Relaxed surfaces of GeSiCo6 (Pmmn)

Miller indices refer to the conventional cell with roughly a = 4.0 Å, b = 5.6 Å, c = 7.9 Å. A slab's termination, or an adsorbate's site, needn't be the most stable one. Unless it was free, the lattice is the bulk crystal's, which may come from another functional.

A (001) slab (12 Co, 2 Ge and 2 Si atoms, net moment 19.3 μB), relaxed in r2SCAN:
16
Lattice="3.9561 0 0 0 5.595 0 0 0 19.9825" pbc="T T F"
Ge 0.989 1.399 6.871
Co 2.967 2.842 7.112
Co 0.989 4.196 7.091
Co 2.967 5.551 7.112
Co 0.989 0.015 9.044
Co 2.967 1.399 8.972
Co 0.989 2.782 9.044
Si 2.967 4.196 9.009
Co 2.967 2.813 10.938
Co 2.967 5.58 10.938
Si 0.989 1.399 10.973
Co 0.989 4.196 11.011
Co 0.989 0.044 12.87
Co 2.967 1.399 12.892
Co 0.989 2.753 12.87
Ge 2.967 4.196 13.112

A (001) slab with O added as an adsorbate (24 Co, 4 Ge, 1 O and 4 Si atoms, net moment 39.2 μB), relaxed in r2SCAN with the first 16 atoms held:
33
Lattice="3.9561 5.595 0 -3.9561 5.595 0 0 0 19.9825" pbc="T T F"
Ge 0.989 1.399 5.621
Ge 0.989 6.994 5.621
Co -2.967 4.196 5.841
Co 0.989 4.196 5.841
Co -0.989 2.842 5.862
Co -0.989 5.551 5.862
Co 2.967 5.551 5.862
Co -0.989 8.437 5.862
Co -0.989 1.399 7.722
Co -0.989 6.994 7.722
Co 0.989 2.782 7.794
Si -0.989 4.196 7.759
Si 2.967 4.196 7.759
Co -2.967 5.61 7.794
Co 0.989 5.61 7.794
Co 0.989 8.377 7.794
Si 0.984 1.399 9.699
Co -0.979 2.793 9.688
Co -2.955 4.204 9.748
Co 1.001 4.188 9.748
Co -0.993 5.595 9.711
Co 2.977 5.599 9.688
Si 0.983 6.994 9.728
Co -0.993 8.392 9.711
Co 1.008 2.713 11.644
Co 1.019 5.599 11.607
Co -2.948 5.679 11.644
Co 1.019 8.389 11.607
Co 2.932 6.994 11.66
Ge -0.95 4.158 11.813
Co -0.858 6.994 11.762
Ge -0.95 9.83 11.813
O -2.362 6.994 12.863

A (001) slab with O added as an adsorbate (24 Co, 4 Ge, 1 O and 4 Si atoms, net moment 39.2 μB), relaxed in r2SCAN with the first 16 atoms held:
33
Lattice="3.9561 5.595 0 -3.9561 5.595 0 0 0 19.9825" pbc="T T F"
Ge 0.989 1.399 5.621
Ge 0.989 6.994 5.621
Co -2.967 4.196 5.841
Co 0.989 4.196 5.841
Co -0.989 2.842 5.862
Co -0.989 5.551 5.862
Co 2.967 5.551 5.862
Co -0.989 8.437 5.862
Co -0.989 1.399 7.722
Co -0.989 6.994 7.722
Co 0.989 2.782 7.794
Si -0.989 4.196 7.759
Si 2.967 4.196 7.759
Co -2.967 5.61 7.794
Co 0.989 5.61 7.794
Co 0.989 8.377 7.794
Co -0.968 2.783 9.712
Co 0.989 4.221 9.729
Co -0.998 5.61 9.712
Co 2.976 5.61 9.712
Si -2.967 6.982 9.672
Si 0.989 7.008 9.715
Co -1.01 8.378 9.712
Co 0.989 9.767 9.72
Co 0.989 2.847 11.601
Co -2.967 5.546 11.604
Co 0.989 5.645 11.595
Co 0.989 8.344 11.602
Co -0.986 1.4 11.849
Ge -0.993 4.197 11.808
Co -0.992 6.995 11.849
Ge -0.985 9.792 11.808
O 0.989 1.402 12.766

A (001) slab (24 Co, 4 Ge and 4 Si atoms, net moment 39.4 μB), relaxed in r2SCAN with the first 16 atoms held:
32
Lattice="3.9561 5.595 0 -3.9561 5.595 0 0 0 19.9825" pbc="T T F"
Ge 0.989 1.399 5.621
Ge 0.989 6.994 5.621
Co -2.967 4.196 5.841
Co 0.989 4.196 5.841
Co -0.989 2.842 5.862
Co -0.989 5.551 5.862
Co 2.967 5.551 5.862
Co -0.989 8.437 5.862
Co -0.989 1.399 7.722
Co -0.989 6.994 7.722
Co 0.989 2.782 7.794
Si -0.989 4.196 7.759
Si 2.967 4.196 7.759
Co -2.967 5.61 7.794
Co 0.989 5.61 7.794
Co 0.989 8.377 7.794
Co -0.985 2.817 9.688
Co -0.987 5.576 9.688
Co 2.971 5.576 9.688
Si -2.963 6.994 9.729
Si 0.992 6.994 9.729
Co -0.987 8.411 9.688
Co -2.963 4.196 9.759
Co 0.993 4.197 9.759
Co -0.984 1.399 11.643
Co 0.994 2.757 11.622
Co -2.962 5.636 11.622
Co 0.994 5.632 11.621
Co -0.981 6.994 11.646
Co 0.994 8.355 11.621
Ge -0.985 4.196 11.87
Ge -0.985 9.792 11.87
